Relaxed surfaces of HfScN2 (I41/amd)

Miller indices refer to the conventional cell with roughly a = 4.5 Å, c = 9.0 Å. A slab's termination, or an adsorbate's site, needn't be the most stable one. Unless it was free, the lattice is the bulk crystal's, which may come from another functional.

A (001) slab (6 Hf, 12 N and 6 Sc atoms), relaxed in r2SCAN:
24
Lattice="4.5001 0 0 0 4.5001 0 0 0 26.3112" pbc="T T F"
N 0 0 7.506
N 2.25 2.25 7.507
Sc 2.25 0 7.591
Hf 0 2.25 7.616
N 0 2.25 9.726
Sc 0 0 9.799
N 2.25 0 9.765
Hf 2.25 2.25 9.784
N 0 0 12.048
Hf 2.25 0 12.016
Sc 0 2.25 12.022
N 2.25 2.25 12.036
Hf 0 0 14.296
N 2.25 0 14.263
N 0 2.25 14.275
Sc 2.25 2.25 14.29
N 0 0 16.546
Sc 2.25 0 16.512
Hf 0 2.25 16.527
N 2.25 2.25 16.585
Sc 0 0 18.721
Hf 2.25 2.25 18.695
N 2.25 0 18.806
N 0 2.25 18.805

A (100) slab (10 Hf, 20 N and 10 Sc atoms), relaxed in r2SCAN:
40
Lattice="4.5001 0 0 0 9.028 0 0 0 24.0002" pbc="T T F"
N 2.25 0.029 7.48
N 0 2.228 7.48
N 2.25 4.479 7.525
N 0 6.806 7.525
Hf 2.25 2.267 7.628
Sc 0 4.524 7.557
Sc 2.25 6.761 7.557
Hf 0 9.018 7.628
N 2.25 2.266 9.715
N 0 4.522 9.715
N 2.25 6.763 9.715
N 0 9.019 9.715
Sc 0 2.274 9.789
Hf 2.25 4.529 9.787
Hf 0 6.756 9.787
Sc 2.25 9.011 9.789
N 2.25 0.009 12
N 0 2.248 12
Hf 2.25 2.263 12
Sc 0 4.522 12
N 2.25 4.51 12
N 0 6.775 12
Sc 2.25 6.763 12
Hf 0 9.022 12
Sc 0 2.274 14.211
Hf 2.25 4.529 14.213
Hf 0 6.756 14.213
Sc 2.25 9.011 14.211
N 2.25 2.266 14.285
N 0 4.522 14.286
N 2.25 6.763 14.286
N 0 9.019 14.285
Hf 2.25 2.267 16.373
Sc 0 4.524 16.443
Sc 2.25 6.761 16.443
Hf 0 9.018 16.373
N 2.25 0.029 16.52
N 0 2.228 16.52
N 2.25 4.479 16.476
N 0 6.806 16.476
